Relaxed surfaces of Zn2Ge2AsP3 (C2)

Miller indices refer to the conventional cell with roughly a = 12.3 Å, b = 5.6 Å, c = 5.6 Å, beta = 116.7°. A slab's termination, or an adsorbate's site, needn't be the most stable one. Unless it was free, the lattice is the bulk crystal's, which may come from another functional.

A (11-1) slab (3 As, 6 Ge, 9 P and 6 Zn atoms), relaxed in r2SCAN with the first 8 atoms held:
24
Lattice="6.6645 0 0 -2.1405 6.3303 0 0 0 23.7162" pbc="T T F"
As 0.583 0.773 10.865
Ge 0.628 3.193 10.874
P 2.842 3.935 10.86
Zn 2.804 6.289 10.877
Zn 3.989 3.123 12.749
P 3.908 0.756 12.845
P -0.465 3.957 12.799
Ge -0.439 6.302 12.856
P 0.652 0.713 6.659
As 3.007 3.905 6.837
Zn 0.83 2.886 7.414
Ge 3.268 6.234 7.426
Zn -0.502 6.315 8.742
P 3.88 0.79 8.895
Ge 3.953 3.138 8.941
P -0.512 3.952 8.975
P 0.58 0.759 14.752
As 2.794 3.903 14.779
Ge 2.898 6.321 14.772
Zn 0.46 3.119 14.854
Ge 4.371 2.991 16.319
Zn -0.17 6.034 16.303
P 4.086 0.733 16.758
P -0.361 3.825 17.016

A (001) slab (6 As, 12 Ge, 18 P and 12 Zn atoms), relaxed in r2SCAN:
48
Lattice="5.4921 0 0 0 12.1448 0 0 0 28.7037" pbc="T T F"
As 0.773 11.444 7.176
Zn 0.229 1.644 8.024
P 1.333 3.764 8.01
Zn 3.615 7.5 8.178
P 4.53 10.012 8.213
Ge 5.353 5.633 8.689
Ge 2.637 11.478 8.866
P 3.89 1.267 9.381
P 1.506 7.301 9.371
Ge 2.651 3.2 9.906
Ge 0.247 9.184 10.089
P 4.152 4.876 10.607
P 1.48 10.98 10.805
Zn 5.4 0.612 11.191
Zn 2.729 6.616 11.27
As 1.351 2.499 11.848
As 4.182 8.522 11.853
Zn 5.451 4.373 12.501
Zn 2.815 10.415 12.633
P 4.19 0.088 13.162
P 1.396 6.149 13.157
Ge 2.8 1.888 13.723
Ge 0.061 7.964 13.772
P 4.123 3.73 14.318
P 1.377 9.787 14.385
Ge 2.807 5.552 14.931
Ge 0.054 11.629 14.981
P 1.443 1.283 15.542
P 4.142 7.368 15.547
Zn 0.069 3.102 16.071
Zn 2.705 9.143 16.203
As 1.436 4.995 16.851
As 4.097 11.018 16.856
Zn 5.475 6.901 17.433
Zn 2.653 0.759 17.513
P 4.226 2.537 17.899
P 1.406 8.64 18.096
Ge 2.993 4.333 18.614
Ge 5.397 10.316 18.797
P 1.144 0.105 19.323
P 4.252 6.215 19.333
Ge 5.384 2.039 19.838
Ge 2.607 7.884 20.014
P 1.784 3.505 20.491
Zn 0.869 6.016 20.526
P 4.079 9.753 20.693
Zn 2.975 11.873 20.68
As 3.519 2.073 21.528

A (11-1) slab (3 As, 6 Ge, 9 P and 6 Zn atoms), relaxed in r2SCAN with the first 8 atoms held:
24
Lattice="6.6645 0 0 -2.1405 6.3303 0 0 0 23.7386" pbc="T T F"
P 3.937 0.809 10.91
Zn -0.414 6.305 10.86
Ge 3.962 3.154 10.967
P -0.496 3.939 10.956
As 0.583 0.773 12.866
Ge 0.628 3.193 12.875
P 2.842 3.935 12.861
Zn 2.804 6.289 12.878
P -0.317 3.936 6.74
P 3.996 0.668 6.993
Zn 4.344 2.984 7.389
Ge -0.2 6.029 7.481
P 0.576 0.839 8.934
Zn 0.5 3.218 8.904
Ge 5.043 0.039 8.976
As 2.829 3.954 8.986
P -0.483 3.96 14.782
P 3.91 0.807 14.86
Zn 3.924 3.208 14.875
Ge -0.415 6.298 14.874
Zn 0.925 2.952 16.335
Ge 3.142 6.004 16.32
P 0.652 0.648 16.819
As 3.002 3.851 17.154

A (100) slab (6 As, 12 Ge, 18 P and 12 Zn atoms), relaxed in r2SCAN with the first 20 atoms held:
48
Lattice="5.5114 0 0 0 10.9842 0 0 0 30.2064" pbc="T T F"
As 2.777 1.335 12.392
P 0.022 4.088 12.392
As 2.777 6.828 12.392
P 0.022 9.58 12.392
Zn 1.354 2.743 13.792
Ge 4.187 5.416 13.762
Zn 1.354 8.235 13.792
Ge 4.187 10.908 13.762
P 0 1.319 15.105
P 2.821 4.065 15.101
P 0 6.811 15.105
P 2.821 9.557 15.101
Ge 4.146 2.67 16.444
Zn 1.467 5.489 16.414
Ge 4.146 8.162 16.444
Zn 1.467 10.981 16.414
P 2.799 1.342 17.814
As 0.044 4.081 17.814
P 2.799 6.834 17.814
As 0.044 9.574 17.814
As 4.999 8.995 6.843
P 3.243 7.389 6.928
Ge 1.431 8.198 8.26
Ge 2.101 2.103 8.497
Zn 3.877 5.883 8.549
Zn 4.428 10.619 8.538
P 0.12 1.353 9.633
P 2.711 4.093 9.57
P 0.164 6.806 9.691
P 2.672 9.601 9.704
Zn 4.217 2.749 10.945
Ge 1.392 5.39 11.034
Zn 4.21 8.229 10.962
Ge 1.352 10.922 11.054
Ge 1.428 2.644 19.172
Zn 4.123 5.484 19.245
Ge 1.469 8.176 19.152
Zn 4.115 0.001 19.261
P 2.659 4.06 20.515
P 0.15 6.855 20.502
P 0.109 1.347 20.636
P 2.7 9.591 20.574
Zn 4.459 3.14 21.656
Zn 3.906 7.874 21.669
Ge 0.719 10.341 21.709
Ge 1.39 5.451 21.946
P 5.088 4.646 23.28
As 3.331 6.251 23.364

A (30-1) slab (6 As, 12 Ge, 18 P and 12 Zn atoms), relaxed in r2SCAN:
48
Lattice="5.4921 0 0 0 15.494 0 0 0 23.7192" pbc="T T F"
P 4.152 1.942 6.746
As 4.189 5.769 6.776
P 3.996 13.562 6.819
P 4.104 9.534 6.996
Zn 5.153 11.638 7.354
Zn 5.221 15.444 7.417
Ge 5.219 3.721 7.494
Ge 5.334 7.704 7.571
Zn 2.869 1.847 8.788
Zn 2.842 5.698 8.949
As 1.479 11.594 8.94
Ge 2.961 13.533 8.85
P 1.484 3.782 8.991
P 1.56 7.671 9.037
Ge 2.861 9.634 8.979
P 1.522 15.4 8.954
As 4.235 1.829 10.86
Ge 0.175 3.784 10.949
P 4.268 5.664 10.862
Zn 0.05 7.656 10.9
P 4.219 9.6 10.89
P 4.231 13.487 10.859
Ge 0.169 15.349 10.887
Zn 0.092 11.538 10.963
Zn 2.796 1.807 12.82
Ge 2.921 5.68 12.771
Ge 2.915 9.608 12.832
Zn 2.838 13.419 12.756
P 1.473 15.357 12.829
P 1.522 3.799 12.857
As 1.489 7.634 12.859
P 1.485 11.47 12.86
P 4.307 1.792 14.683
P 4.23 5.681 14.728
Ge 0.115 15.323 14.74
Zn 0.096 3.765 14.77
P 4.268 9.557 14.765
As 4.225 13.363 14.779
Zn 0.122 7.616 14.931
Ge 0.215 11.424 14.869
Ge 2.588 1.76 16.148
Ge 2.473 5.742 16.225
Zn 2.475 9.514 16.302
Zn 2.406 13.319 16.365
P 1.358 15.423 16.723
As 1.443 3.695 16.943
P 1.25 11.395 16.9
P 1.406 7.522 16.973

A (40-1) slab (8 As, 16 Ge, 24 P and 16 Zn atoms), relaxed in r2SCAN:
64
Lattice="5.4921 0 0 0 19.8096 0 0 0 26.0084" pbc="T T F"
As 2.209 19.073 7.389
P 4.078 13.698 7.54
P 1.437 3.383 7.739
Ge 4.936 11.516 7.858
Ge 2.727 1.495 8.107
P 1.247 7.472 8.153
Zn 4.968 15.691 8.28
Zn 2.433 5.471 8.394
P 3.936 17.863 8.548
P 1.485 11.415 8.931
Zn 2.515 9.221 8.989
Zn 0.245 19.276 9.093
Ge 2.725 13.373 9.385
P 4.442 1.386 9.561
Ge 0.192 3.327 9.731
As 1.358 15.367 9.86
As 4.255 5.246 9.976
Ge 0.215 7.19 10.182
Ge 2.849 17.207 10.529
P 4.243 9.018 10.587
Zn 5.471 11.037 10.801
P 1.467 18.978 11.044
Zn 2.839 1.069 11.337
P 4.122 12.964 11.261
P 1.503 2.978 11.637
Zn 0.008 14.795 11.823
Zn 2.872 4.87 11.983
P 1.493 6.797 12.149
P 4.197 16.693 12.364
Ge 2.903 8.632 12.476
As 1.461 10.598 12.721
Ge 0.087 18.527 12.859
Ge 2.833 12.548 13.15
As 4.207 0.667 13.287
Ge 0.157 2.634 13.533
P 1.451 14.382 13.645
P 4.239 4.468 13.859
Zn 0.126 6.396 14.026
Zn 2.754 16.28 14.185
P 4.249 8.287 14.372
Zn 0.093 10.196 14.671
P 1.375 18.111 14.747
P 4.213 12.097 14.965
Zn 2.725 0.228 15.207
P 1.497 2.248 15.421
Ge 0.102 13.868 15.479
Ge 2.961 4.075 15.826
As 1.509 6.02 16.032
As 4.104 15.708 16.149
Ge 2.938 7.939 16.278
P 1.696 9.879 16.447
Ge 5.471 17.702 16.624
Zn 2.991 11.799 16.916
Zn 5.261 2.045 17.019
P 4.231 19.66 17.078
P 1.19 13.212 17.46
Zn 5.179 5.794 17.615
Zn 2.221 15.384 17.728
P 3.993 3.794 17.855
Ge 5.473 9.77 17.901
Ge 2.19 19.559 18.151
P 4.183 7.883 18.269
P 1.332 17.378 18.469
As 4.955 12.002 18.62

A (210) slab (6 As, 12 Ge, 18 P and 12 Zn atoms), relaxed in r2SCAN with the first 16 atoms held:
48
Lattice="5.5114 0 0 0.0435 15.4354 0 0 0 23.6796" pbc="T T F"
Zn 1.467 2.725 10.829
P 2.821 0.789 10.895
P 2.799 4.666 10.88
Ge 1.453 6.573 10.922
P 2.777 8.509 10.897
Ge 1.412 10.411 10.901
As 2.821 12.378 10.884
Zn 1.397 14.364 10.892
Ge 4.146 0.74 12.83
As 0.044 2.707 12.814
Zn 4.131 4.692 12.821
P 0.087 6.552 12.824
Zn 4.245 8.488 12.758
P 0.065 10.429 12.809
P 0.043 14.273 12.827
Ge 4.23 12.337 12.851
P 2.959 8.668 6.731
As 2.928 0.773 6.864
P 3.044 4.674 6.857
P 2.818 12.382 6.886
Zn 1.723 2.867 7.43
Zn 1.938 6.647 7.358
Ge 1.817 10.391 7.487
Ge 1.752 14.281 7.554
Ge 4.096 4.652 8.885
As 0.042 6.615 8.912
Zn 4.062 8.562 8.89
Zn 4.245 12.363 8.87
Ge 4.181 0.861 8.97
P 5.507 2.762 8.968
P 0.059 10.426 8.98
P 5.514 14.327 8.982
As 2.748 8.469 14.713
P 2.843 12.355 14.742
P 2.791 0.752 14.765
P 2.78 4.569 14.762
Ge 1.412 6.435 14.771
Zn 1.403 10.491 14.777
Zn 1.418 14.295 14.792
Ge 1.397 2.66 14.87
Ge 4.566 8.454 16.189
Zn 4.597 0.756 16.287
Zn 4.555 4.524 16.271
Ge 4.575 12.336 16.269
P 0.187 6.559 16.759
P 0.113 10.367 16.842
P 0.289 2.66 16.865
As 0.256 14.151 17.047

A (101) slab (6 As, 12 Ge, 18 P and 12 Zn atoms), relaxed in r2SCAN:
48
Lattice="5.4921 0 0 0 15.4319 0 0 0 23.68" pbc="T T F"
P 4.231 9.672 6.698
As 4.347 13.616 6.678
P 4.123 5.881 6.807
P 4.221 2.149 6.964
Zn 3.1 11.646 7.34
Zn 3.072 0.098 7.403
Ge 3.153 7.887 7.416
Ge 3.052 4.018 7.561
Zn 5.356 9.875 8.831
Ge 5.419 13.644 8.815
P 1.327 0.105 8.94
Ge 0.021 2.015 8.916
Zn 5.412 5.87 8.878
As 1.312 7.869 8.947
P 1.326 11.739 8.897
P 1.303 3.985 9.006
P 4.052 9.816 10.825
Ge 2.712 11.748 10.808
P 4.106 13.633 10.804
Zn 2.649 0.07 10.902
As 4.084 2.071 10.881
P 4.075 5.988 10.857
Ge 2.719 7.897 10.942
Zn 2.695 4.075 10.966
Ge 5.465 5.953 12.739
Zn 5.441 9.776 12.714
P 1.329 7.863 12.823
As 1.338 11.78 12.799
Zn 5.395 13.781 12.778
P 1.36 0.218 12.876
Ge 5.458 2.103 12.872
P 1.306 4.035 12.855
As 4.058 5.982 14.733
P 4.049 9.866 14.674
P 4.073 13.746 14.74
P 4.072 2.112 14.783
Zn 2.61 3.976 14.849
Zn 2.666 7.98 14.802
Ge 2.767 11.836 14.764
Ge 2.673 0.206 14.865
Ge 0.306 9.833 16.119
Zn 0.354 2.205 16.34
Ge 0.407 5.964 16.264
Zn 0.326 13.753 16.277
P 1.475 11.702 16.716
P 1.377 7.97 16.873
As 1.601 0.235 17.002
P 1.485 4.179 16.982

A (201) slab (8 As, 16 Ge, 24 P and 16 Zn atoms), relaxed in r2SCAN:
64
Lattice="5.4921 0 0 0 19.7369 0 0 0 26.0529" pbc="T T F"
P 3.409 2.939 7.428
P 1.547 8.411 7.546
P 4.121 18.636 7.735
Ge 0.73 10.609 7.917
Ge 2.899 0.831 8.126
As 4.344 14.608 8.068
Zn 0.471 6.558 8.37
As 1.659 4.247 8.455
Zn 3.035 16.624 8.476
P 4.147 10.65 8.945
Zn 5.277 2.767 9.037
Zn 3.021 12.793 8.958
Ge 2.923 8.685 9.389
P 1.141 0.91 9.541
Ge 5.425 18.685 9.694
P 4.195 6.75 9.922
P 1.287 16.826 10.009
Ge 5.409 14.927 10.202
Ge 2.787 4.934 10.518
P 1.349 13.069 10.606
Zn 0.01 11.141 10.896
P 4.134 3.139 11.031
As 1.448 9.142 11.293
Zn 2.658 1.322 11.379
As 4.049 19.076 11.65
Zn 0.009 7.236 11.832
Zn 2.607 17.119 11.963
P 4.089 15.277 12.154
P 1.407 5.411 12.348
Ge 2.73 13.409 12.475
Ge 0.06 3.551 12.828
P 4.095 11.499 12.772
Ge 2.806 9.606 13.225
P 1.349 1.657 13.281
Ge 5.476 19.484 13.578
P 4.153 7.745 13.705
P 1.343 17.616 13.899
Zn 5.353 15.774 14.09
Zn 2.755 5.921 14.221
As 1.303 13.817 14.403
Zn 5.404 11.834 14.674
As 4.194 4.015 14.76
P 1.388 10.017 15.021
Zn 2.757 2.016 15.157
P 4.095 0.087 15.447
Ge 0.041 8.222 15.535
Ge 2.663 17.967 15.851
P 4.033 16.068 16.044
P 1.449 6.406 16.131
Ge 2.679 14.208 16.359
P 3.887 12.246 16.512
Ge 0.177 4.471 16.664
Zn 2.531 10.389 17.016
Zn 0.275 0.364 17.095
P 1.401 2.506 17.108
As 4.405 8.91 17.597
Zn 0.289 16.269 17.577
Zn 3.217 6.598 17.683
Ge 0.153 12.325 17.927
As 1.598 18.285 17.985
Ge 3.476 2.548 18.135
P 1.375 14.257 18.317
P 4.293 4.746 18.507
P 0.663 10.218 18.625

A (001) slab (6 As, 12 Ge, 18 P and 12 Zn atoms), relaxed in r2SCAN with the first 24 atoms held:
48
Lattice="6.6645 0 0 2.1385 10.0084 0 0 0 29.3447" pbc="T T F"
P 6.165 4.235 11.274
P 3.902 9.24 11.274
Zn 2.8 1.263 11.891
Zn 7.201 6.267 11.891
As 5.103 0.76 12.532
As 2.84 5.764 12.532
Zn 6.246 2.821 13.173
Zn 3.983 7.826 13.173
P 1.792 2.258 13.791
P 6.194 7.262 13.791
Ge 2.885 4.235 14.408
Ge 7.287 9.239 14.408
P 5.099 3.779 14.993
P 2.836 8.783 14.993
Ge 1.818 0.739 15.578
Ge 6.219 5.743 15.578
P 4.024 0.254 16.195
P 1.761 5.258 16.195
Zn 5.061 2.285 16.812
Zn 2.798 7.29 16.812
As 0.7 1.782 17.453
As 5.101 6.786 17.453
Zn 1.843 3.844 18.095
Zn 6.244 8.848 18.095
As 5.243 9.441 7.31
Zn 1.079 0.411 7.729
Zn 3.844 1.387 8.585
P 4.025 6.065 8.734
P 6.187 1.499 8.903
Zn 1.723 6.208 8.909
Ge 7.347 3.659 9.33
Ge 4.903 8.179 9.397
P 2.776 2.8 10.092
P 7.151 7.792 10.051
Ge 8.377 9.77 10.638
Ge 4.003 4.719 10.65
P 1.778 8.251 18.59
P 4.115 3.333 18.753
Ge 0.647 0.184 19.253
Ge 5.317 5.309 19.427
P 4.968 9.795 19.914
Ge 4.288 1.491 20.082
P 7.49 4.806 20.089
Ge 1.932 6.872 20.45
P 4.086 6.193 21.214
P 6.11 0.658 21.264
Zn 5.5 8.021 21.332
As 7.733 8.513 22.156

A (20-1) slab (6 As, 12 Ge, 18 P and 12 Zn atoms), relaxed in r2SCAN with the first 22 atoms held:
48
Lattice="6.6824 0 0 2.1686 10.0139 0 0 0 29.203" pbc="T T F"
Zn 2.836 1.275 11.875
Zn 7.262 6.282 11.875
P 0.594 1.74 12.422
P 5.019 6.747 12.422
Zn 3.883 4.759 12.97
Zn 8.308 9.766 12.97
P 3.924 0.203 13.679
P 1.667 5.21 13.679
Ge 7.283 3.199 14.245
Ge 5.026 8.206 14.245
As 5.005 3.721 14.875
As 2.748 8.728 14.875
Ge 3.888 1.669 15.505
Ge 1.631 6.676 15.505
P 1.674 2.201 16.071
P 6.1 7.208 16.071
Zn 0.545 0.243 16.781
Zn 4.971 5.249 16.781
P 4.985 0.707 17.328
P 2.729 5.714 17.328
Zn 1.592 3.726 17.875
Zn 6.017 8.733 17.875
P 7.131 8.051 7.264
Zn 2.363 7.057 7.7
Zn 6.273 6.196 8.413
P 6.089 1.438 8.647
Zn 1.726 1.392 8.73
P 3.958 5.968 8.821
Ge 7.441 9.302 9.232
Ge 2.847 3.792 9.25
As 5.125 9.724 9.933
As 7.352 4.712 9.991
Ge 6.113 2.709 10.612
Ge 3.9 7.671 10.586
P 8.389 8.269 11.135
P 3.944 3.226 11.243
P 3.813 9.219 18.444
P 5.995 4.115 18.612
Ge 2.833 7.252 19.062
Ge 4.807 2.114 19.243
As 7.286 7.71 19.784
As 2.577 2.69 20.011
Ge 5.797 5.925 19.97
Ge 1.446 0.496 20.349
P 5.98 1.239 21.07
P 3.984 6.84 21.135
Zn 6.638 9.507 21.272
P 4.483 8.897 21.922
